Relaxed structures: Hg0.0625Cd0.9375S0.3125Se0.5Te0.1875/In0.8125Al0.1875As on MgS0.5Te0.5(110)

Each layer is strained to the substrate's lattice, and an alloy is one quasirandom cell.

Bulk Hg0.0625Cd0.9375S0.3125Se0.5Te0.1875, strained in its (110) plane (15 Cd, 1 Hg, 5 S, 8 Se and 3 Te atoms), relaxed in r2SCAN+rVV10:
32
Lattice="8.5546 0 0 0 12.098 0 0 0 8.7445" pbc="T T T"
Se 6.413 4.523 1.143
Cd 4.232 5.986 1.114
Se 6.385 10.546 1.139
Se 2.169 10.553 1.146
Cd 4.299 0.054 1.173
S 2.136 4.54 1.169
Cd 0.037 6.012 1.156
Hg 8.539 12.082 1.201
Cd 2.143 2.904 3.145
S 4.311 1.546 3.247
S 8.519 1.567 3.24
Se 4.313 7.52 3.245
S 8.514 7.492 3.245
Cd 2.073 8.9 3.207
Cd 6.408 3.017 3.321
Cd 6.476 9.019 3.271
Cd 8.473 0.079 5.284
Cd 4.353 0.159 5.393
Te 2.14 4.527 5.421
S 6.415 4.537 5.401
Cd 8.416 6.124 5.405
Te 2.154 10.554 5.43
Se 6.397 10.56 5.426
Cd 4.418 6.106 5.454
Cd 6.33 3.236 7.588
Se 4.323 1.517 7.688
Te 8.527 1.542 7.654
Se 4.315 7.513 7.692
Se 8.515 7.496 7.687
Cd 2.129 9.01 7.742
Cd 6.424 9.126 7.665
Cd 2.241 3.123 7.818

Bulk In0.8125Al0.1875As, strained in its (110) plane (3 Al, 16 As and 13 In atoms), relaxed in r2SCAN+rVV10:
32
Lattice="8.5546 0 0 0 12.098 0 0 0 8.4472" pbc="T T T"
In 4.293 0.019 1.034
In 8.537 0.024 1.03
As 6.402 4.425 0.957
In 4.296 6.012 1.042
In 8.53 6.014 1.039
As 2.147 10.593 1.048
As 2.144 4.515 1.057
As 6.407 10.565 1.056
As 0.002 1.546 3.175
In 2.179 3.018 3.208
In 6.379 3.02 3.203
As 8.547 7.566 3.177
In 2.179 9.068 3.208
In 6.38 9.062 3.207
As 4.279 1.428 3.266
As 4.29 7.449 3.27
Al 4.296 0.026 5.298
In 8.54 0.022 5.299
As 2.239 4.632 5.282
Al 4.294 6.016 5.297
In 8.534 6.015 5.295
As 2.243 10.71 5.293
As 6.313 10.684 5.28
As 6.312 4.541 5.38
As 4.379 1.52 7.29
As 4.278 7.475 7.291
As 8.453 1.636 7.376
In 2.174 3.015 7.354
Al 6.38 3.022 7.355
As 0 7.593 7.381
In 2.178 9.072 7.355
In 6.378 9.067 7.353

A superlattice of the two layers (6 Al, 32 As, 30 Cd, 2 Hg, 26 In, 10 S, 16 Se and 6 Te atoms), relaxed in r2SCAN:
128
Lattice="8.5546 0 0 0 12.098 0 0 0 34.3833" pbc="T T T"
Hg 8.526 0.176 0.874
Cd 4.216 5.904 0.947
Se 6.41 4.344 0.99
Cd 4.308 0.07 1.06
S 2.127 4.389 1.096
Cd 0.047 5.951 1.061
Se 6.426 10.547 1.131
Se 2.13 10.581 1.111
Cd 2.135 2.778 3.114
Se 4.32 7.394 3.126
Cd 2.066 8.783 3.09
S 4.316 1.449 3.228
S 8.509 1.459 3.182
S 8.505 7.362 3.207
Cd 6.482 8.915 3.203
Cd 6.413 2.91 3.274
Cd 8.479 12.043 5.201
S 6.406 4.455 5.327
Te 2.159 10.417 5.337
Cd 4.346 0.04 5.354
Te 2.148 4.435 5.357
Cd 4.409 6.036 5.379
Cd 8.423 6.023 5.379
Se 6.392 10.441 5.363
Cd 6.336 3.128 7.507
Se 4.325 1.41 7.635
Te 8.531 1.428 7.567
Se 4.316 7.409 7.636
Se 8.518 7.398 7.648
Cd 6.425 9.022 7.606
Cd 2.242 3.014 7.746
Cd 2.133 8.912 7.678
S 2.141 4.434 9.838
Se 6.413 4.405 9.82
Cd 0.035 5.897 9.845
Cd 4.24 5.884 9.809
Se 2.167 10.447 9.832
Se 6.388 10.438 9.825
Cd 4.3 12.042 9.862
Hg 8.537 11.987 9.87
Cd 2.145 2.8 11.812
S 4.31 1.435 11.939
S 8.521 1.46 11.927
S 8.518 7.376 11.936
Cd 2.078 8.789 11.892
Cd 6.473 8.894 11.945
Cd 6.407 2.911 12.011
Se 4.311 7.392 11.965
Cd 8.477 12.055 13.962
Cd 4.348 0.029 14.073
Te 2.142 4.397 14.1
S 6.408 4.414 14.107
Cd 8.418 5.985 14.083
Te 2.151 10.427 14.132
Se 6.398 10.448 14.087
Cd 4.41 5.983 14.191
Te 8.505 1.437 16.346
Se 8.501 7.439 16.337
Se 4.341 1.426 16.374
Cd 6.339 3.216 16.373
Se 4.327 7.473 16.413
Cd 6.433 9.134 16.404
Cd 2.235 3.023 16.526
Cd 2.121 8.977 16.525
As 2.158 4.621 18.562
As 6.39 4.599 18.58
In 8.54 6.075 18.638
As 2.159 10.575 18.581
As 6.398 10.577 18.562
In 4.287 12.096 18.643
In 4.286 6.111 18.71
In 8.549 12.033 18.728
As 0.01 1.658 20.706
In 2.184 3.149 20.724
As 0.005 7.699 20.718
As 4.27 1.531 20.792
In 6.375 3.12 20.752
In 2.188 9.197 20.806
In 6.373 9.167 20.759
As 4.279 7.58 20.887
Al 4.297 0.145 22.845
In 8.537 0.151 22.847
As 2.237 4.725 22.834
In 8.533 6.116 22.821
As 6.315 10.801 22.828
As 6.314 4.634 22.939
Al 4.293 6.104 22.87
As 2.24 10.842 22.874
As 4.382 1.635 24.839
As 4.278 7.582 24.845
As 8.449 1.749 24.929
In 2.17 3.121 24.913
Al 6.382 3.134 24.918
As 8.553 7.692 24.917
In 2.174 9.175 24.912
In 6.38 9.174 24.899
In 4.293 0.124 27.023
In 8.534 0.125 27.015
As 6.402 4.534 26.963
In 4.295 6.117 27.035
In 8.53 6.122 27.035
As 2.146 10.699 27.047
As 2.144 4.619 27.066
As 6.405 10.669 27.054
As 0 1.644 29.155
In 2.178 3.117 29.216
In 6.382 3.124 29.204
As 4.292 7.561 29.246
As 8.546 7.671 29.179
In 2.177 9.171 29.201
In 6.382 9.172 29.211
As 4.283 1.526 29.259
Al 4.298 0.135 31.299
In 8.537 0.106 31.266
As 2.239 4.76 31.278
Al 4.296 6.141 31.27
In 8.529 6.145 31.319
As 2.247 10.816 31.285
As 6.309 10.77 31.309
As 6.31 4.658 31.37
As 4.383 1.586 33.295
As 8.46 1.782 33.275
In 2.204 3.088 33.293
Al 6.355 3.086 33.295
As 4.26 7.524 33.285
In 2.175 9.121 33.285
In 6.379 9.07 33.321
As 0.017 7.648 33.453
